Relaxed surfaces of Cs2MgTiTe4 (C2/c)

Miller indices refer to the conventional cell with roughly a = 12.3 Å, b = 12.2 Å, c = 18.0 Å, beta = 100.7°. A slab's termination, or an adsorbate's site, needn't be the most stable one. Unless it was free, the lattice is the bulk crystal's, which may come from another functional.

A (10-1) slab (16 Cs, 8 Mg, 32 Te and 8 Ti atoms), relaxed in r2SCAN+rVV10 with the first 24 atoms held:
64
Lattice="12.2525 0 0 0 19.6595 0 0 0 27.207" pbc="T T F"
Cs 9.859 6.855 11.945
Cs 8.52 16.685 11.945
Te 11.432 3.318 12.007
Te 6.946 13.147 12.007
Te 3.878 6.307 12.325
Te 2.248 16.136 12.325
Cs 5.418 2.784 12.447
Cs 0.708 12.614 12.447
Mg 2.21 8.538 12.787
Mg 3.916 18.368 12.787
Te 2.25 0.841 13.531
Te 3.876 10.671 13.531
Te 8.377 0.495 13.676
Te 10.002 10.325 13.676
Mg 10.042 2.628 14.42
Mg 8.336 12.458 14.42
Cs 6.834 8.382 14.76
Cs 11.544 18.212 14.76
Te 8.374 4.86 14.882
Te 10.004 14.689 14.882
Te 0.82 7.849 15.2
Te 5.306 17.678 15.2
Cs 2.394 4.311 15.262
Cs 3.732 14.141 15.262
Te 4.209 7.306 8.067
Te 1.917 17.136 8.067
Mg 2.904 9.274 9.419
Mg 3.222 19.104 9.419
Te 2.264 2.002 9.45
Cs 1.214 5.501 9.46
Te 3.863 11.832 9.45
Cs 4.912 15.331 9.46
Cs 8.647 1.527 9.844
Cs 9.732 11.356 9.844
Te 7.184 5.031 9.924
Te 11.195 14.861 9.924
Ti 5.471 6.85 10.289
Ti 0.655 16.68 10.289
Te 0.513 9.043 10.654
Te 5.614 18.873 10.654
Te 6.841 9.08 10.897
Te 11.538 18.909 10.897
Ti 0.784 1.359 11.46
Ti 5.343 11.189 11.46
Ti 11.469 9.807 15.747
Ti 6.91 19.637 15.747
Te 5.412 2.086 16.31
Te 0.715 11.916 16.31
Te 11.74 2.123 16.553
Te 6.639 11.953 16.553
Ti 6.781 4.316 16.918
Ti 11.598 14.146 16.918
Te 5.069 6.135 17.283
Te 1.057 15.965 17.283
Cs 3.606 9.639 17.363
Cs 2.521 19.469 17.363
Cs 11.038 5.665 17.747
Cs 7.341 15.495 17.747
Mg 9.349 1.892 17.788
Te 9.989 9.164 17.757
Mg 9.03 11.722 17.788
Te 8.39 18.993 17.757
Te 8.044 3.86 19.14
Te 10.335 13.689 19.14

A (001) slab (8 Cs, 4 Mg, 16 Te and 4 Ti atoms), relaxed in r2SCAN+rVV10:
32
Lattice="8.6846 0 0 -0.0416 8.6845 0 0 0 31.4527" pbc="T T F"
Te 4.105 7.629 8.154
Te 8.605 7.515 8.26
Cs 4.228 3.462 9.029
Cs 8.529 3.589 8.991
Ti 2.043 7.75 9.706
Mg 6.299 7.866 9.903
Te 1.956 1.246 11.132
Te 6.545 1.488 11.304
Te 2.019 5.64 11.379
Te 6.289 5.567 11.55
Mg 4.264 1.255 12.715
Ti 4.147 5.676 12.989
Cs 8.463 7.877 13.734
Cs 8.587 3.44 13.838
Te 3.972 3.534 14.438
Te 4.082 7.769 14.516
Te 8.432 5.707 16.937
Te 8.583 1.257 17.015
Cs 3.968 1.351 17.615
Cs 4.05 5.598 17.718
Ti 8.367 7.8 18.464
Mg 8.291 3.536 18.738
Te 6.225 7.908 19.903
Te 6.011 3.303 20.149
Te 1.81 7.835 20.073
Te 1.915 3.545 20.321
Mg 6.215 5.61 21.55
Ti 1.786 5.726 21.747
Cs 8.327 1.329 22.423
Cs 4.026 1.202 22.462
Te 3.908 5.961 23.193
Te 8.408 5.846 23.298

A (11-2) slab (16 Cs, 8 Mg, 32 Te and 8 Ti atoms), relaxed in r2SCAN+rVV10 with the first 20 atoms held:
64
Lattice="8.6846 0 0 2.3238 23.0482 0 0 0 30.5585" pbc="T T F"
Ti 7.676 21.394 12.677
Te 3.269 7.987 12.837
Te 7.485 8.127 12.893
Te 3.116 2.475 14.727
Mg 3.114 15.619 14.792
Cs 5.411 5.585 14.944
Cs 3.312 22.213 14.851
Cs 1.008 5.724 14.977
Te 7.742 2.505 15.05
Te 3.281 18.393 15.298
Te 7.603 21.581 15.26
Te 9.503 14.421 15.508
Cs 7.552 11.202 15.582
Cs 3.149 11.341 15.614
Cs 7.572 17.762 15.707
Mg 5.446 1.307 15.766
Te 5.444 14.451 15.831
Te 1.075 8.799 17.666
Te 5.291 8.939 17.721
Ti 3.208 18.58 17.882
Te 3.499 12.967 8.613
Te 0.936 8.793 8.768
Cs 7.592 12.05 8.909
Mg 3.114 10.31 9.045
Te 5.473 8.879 9.259
Cs 3.21 5.819 9.468
Cs 7.595 5.771 9.636
Te 1.107 3.325 11.247
Ti 3.315 13.054 11.207
Te 5.361 3.443 11.326
Mg 1.027 9.177 11.494
Cs 3.468 19.349 11.547
Te 9.841 22.357 11.595
Te 5.558 22.67 11.595
Ti 5.356 9.171 11.828
Te 3.456 15.491 11.923
Te 7.465 18.945 12.016
Te 9.833 11.915 12.092
Ti 3.249 2.18 12.174
Te 5.411 11.774 12.319
Mg 7.531 1.951 12.396
Cs 7.509 15.177 12.464
Cs 1.051 1.749 18.095
Te 3.149 5.152 18.239
Mg 9.713 14.975 18.163
Ti 5.311 14.746 18.385
Te 7.411 5.011 18.467
Te 3.418 21.029 18.542
Te 5.104 1.435 18.636
Ti 3.204 7.755 18.73
Te 5.326 17.304 18.964
Te 9.727 17.617 18.964
Cs 7.415 20.626 19.012
Mg 7.532 7.749 19.065
Te 3.199 13.483 19.232
Te 7.453 13.601 19.311
Ti 5.245 3.872 19.352
Cs 9.65 11.155 20.923
Cs 5.35 11.107 21.091
Te 3.087 8.047 21.299
Mg 5.446 6.616 21.514
Cs 0.968 4.876 21.649
Te 7.624 8.133 21.79
Te 5.061 3.959 21.945

A (11-1) slab (16 Cs, 8 Mg, 32 Te and 8 Ti atoms), relaxed in r2SCAN+rVV10 with the first 30 atoms held:
64
Lattice="8.6846 0 0 2.3654 18.6162 0 0 0 32.0057" pbc="T T F"
Te 7.644 13.739 12.463
Mg 1.083 6.436 12.782
Ti 5.355 6.246 12.972
Te 5.481 17.614 13.363
Te 3.269 4.822 13.551
Te 7.485 4.933 13.652
Te 10.107 17.528 13.676
Ti 3.25 10.003 13.85
Mg 7.812 16.153 13.92
Te 5.377 8.489 14.427
Te 9.788 8.695 14.447
Cs 5.411 1.829 14.669
Cs 1.008 1.947 14.749
Te 3.436 12.102 15.361
Cs 7.477 11.576 15.642
Cs 3.448 15.842 16.364
Te 7.49 15.315 16.645
Cs 7.552 6.855 17.257
Cs 3.149 6.973 17.337
Te 7.457 0.106 17.558
Te 3.183 0.312 17.578
Mg 3.114 11.265 18.085
Ti 7.676 17.415 18.155
Te 9.503 9.89 18.33
Te 1.075 3.868 18.353
Te 5.291 3.98 18.455
Te 5.444 9.803 18.643
Ti 3.205 2.555 19.033
Mg 7.477 2.365 19.224
Te 3.281 13.678 19.542
Cs 3.558 13.112 8.084
Te 7.466 12.522 8.425
Te 9.902 15.794 9.286
Te 5.595 16.097 9.389
Cs 3.221 3.991 9.601
Cs 7.611 3.872 9.741
Ti 7.715 14.532 9.943
Te 0.923 6.958 10.078
Te 1.115 1.029 10.412
Te 5.369 1.12 10.534
Te 5.536 6.899 10.472
Mg 3.156 8.232 10.68
Ti 5.623 18.263 10.879
Mg 9.901 17.967 11.004
Cs 7.652 10.112 11.314
Te 3.359 10.84 11.378
Cs 3.367 14.549 12.273
Cs 7.558 12.868 19.733
Te 7.566 16.578 20.627
Cs 3.274 17.306 20.692
Mg 9.709 9.451 21.001
Ti 5.302 9.155 21.127
Mg 5.404 0.57 21.326
Te 3.024 1.902 21.533
Te 3.191 7.682 21.471
Te 7.445 7.772 21.593
Te 7.637 1.843 21.927
Ti 3.211 12.886 22.063
Cs 0.949 4.93 22.264
Cs 5.339 4.81 22.404
Te 5.33 11.321 22.617
Te 9.708 11.624 22.72
Te 3.46 14.896 23.58
Cs 7.367 14.306 23.922

A (100) slab (16 Cs, 8 Mg, 32 Te and 8 Ti atoms), relaxed in r2SCAN+rVV10 with the first 20 atoms held:
64
Lattice="12.2525 0 0 0 17.8478 0 0 0 29.2055" pbc="T T F"
Mg 8.336 1.661 12.754
Mg 3.916 10.585 12.754
Ti 11.431 4.598 13.347
Ti 0.821 13.522 13.347
Cs 0.708 0.325 14.214
Te 5.306 8.558 14.233
Cs 11.544 9.249 14.214
Te 6.946 17.482 14.233
Te 3.876 2.524 14.554
Te 8.377 11.448 14.554
Te 10.002 2.886 14.652
Te 2.25 11.81 14.652
Cs 6.834 5.085 14.992
Te 0.82 5.776 14.972
Cs 5.418 14.009 14.992
Te 11.432 14.7 14.972
Ti 5.305 0.812 15.858
Ti 6.948 9.736 15.858
Mg 2.21 3.749 16.451
Mg 10.042 12.673 16.451
Te 10.266 3.416 8.304
Te 1.987 12.34 8.304
Te 1.188 0.719 8.542
Te 11.065 9.643 8.542
Cs 0.38 6.296 9.032
Cs 11.873 15.22 9.032
Ti 11.629 1.839 9.864
Ti 0.624 10.763 9.864
Mg 8.949 4.243 10.517
Mg 3.303 13.167 10.517
Cs 4.065 0.707 11.081
Cs 8.187 9.631 11.081
Te 10.147 0.129 11.22
Te 2.105 9.053 11.22
Te 6.621 3.397 11.483
Te 5.632 12.321 11.483
Te 0.765 3.318 11.657
Te 11.487 12.242 11.657
Te 9.987 6.339 12.073
Te 2.265 15.263 12.073
Cs 3.665 5.713 12.282
Cs 8.587 14.637 12.282
Cs 2.461 8.621 16.923
Cs 9.792 17.545 16.923
Te 8.392 7.995 17.133
Te 3.861 16.919 17.133
Te 6.891 2.092 17.549
Te 5.361 11.016 17.549
Te 0.494 2.013 17.723
Te 11.758 10.937 17.723
Te 4.021 5.281 17.986
Te 8.232 14.205 17.986
Cs 10.191 4.703 18.124
Cs 2.061 13.627 18.124
Mg 2.823 1.168 18.689
Mg 9.429 10.091 18.689
Ti 5.503 3.571 19.342
Ti 6.75 12.495 19.342
Cs 5.746 8.038 20.174
Cs 6.506 16.962 20.174
Te 7.314 4.691 20.663
Te 4.939 13.615 20.663
Te 4.14 1.994 20.901
Te 8.113 10.918 20.901

A (110) slab (16 Cs, 8 Mg, 32 Te and 8 Ti atoms), relaxed in r2SCAN+rVV10:
64
Lattice="8.6846 0 0 2.407 17.6847 0 0 0 32.9921" pbc="T T F"
Te 0.923 4.21 8.073
Te 5.588 3.773 8.563
Te 7.518 10.158 9.091
Cs 3.458 10.335 9.131
Mg 3.171 4.872 9.278
Mg 0.922 2.56 10.182
Cs 7.746 15.471 10.251
Cs 3.441 15.576 10.4
Cs 7.651 6.471 10.469
Te 3.214 0.869 10.613
Ti 5.387 2.297 10.611
Te 7.497 0.774 10.786
Te 3.485 7.086 10.981
Ti 7.756 11.149 11.388
Te 9.964 12.61 11.424
Te 5.561 12.701 11.69
Te 1.18 3.973 12.69
Te 5.424 3.788 12.831
Ti 3.307 5.396 12.952
Te 7.746 9.285 13.202
Cs 3.363 9.997 13.521
Mg 9.937 13.725 14.034
Ti 5.643 13.985 14.049
Te 3.526 15.487 14.22
Te 7.738 15.514 14.216
Cs 7.583 1.002 14.677
Cs 3.173 1.113 14.659
Cs 7.6 5.978 15.104
Te 3.443 6.594 15.251
Mg 7.873 10.667 15.655
Te 5.541 12.218 15.905
Te 10.132 12.043 16.118
Te 0.877 3.289 16.875
Te 5.467 3.114 17.087
Mg 3.135 4.665 17.337
Te 7.566 8.738 17.741
Cs 3.408 9.354 17.888
Cs 7.835 14.219 18.334
Cs 3.426 14.33 18.315
Te 5.677 17.503 18.776
Te 9.89 17.529 18.773
Ti 5.366 1.347 18.943
Mg 1.072 1.607 18.958
Cs 7.646 5.335 19.471
Te 3.263 6.047 19.79
Ti 7.701 9.936 20.04
Te 5.585 11.544 20.161
Te 9.828 11.359 20.302
Te 5.448 2.631 21.302
Te 1.044 2.722 21.568
Ti 3.252 4.183 21.604
Te 7.523 8.246 22.011
Te 3.511 14.558 22.206
Ti 5.621 13.035 22.381
Te 7.794 14.463 22.379
Cs 3.357 8.861 22.523
Cs 9.975 17.441 22.592
Cs 5.67 17.545 22.741
Mg 10.087 12.772 22.81
Mg 7.837 10.46 23.714
Cs 7.551 4.997 23.861
Te 3.49 5.174 23.901
Te 5.421 11.559 24.43
Te 10.085 11.122 24.92
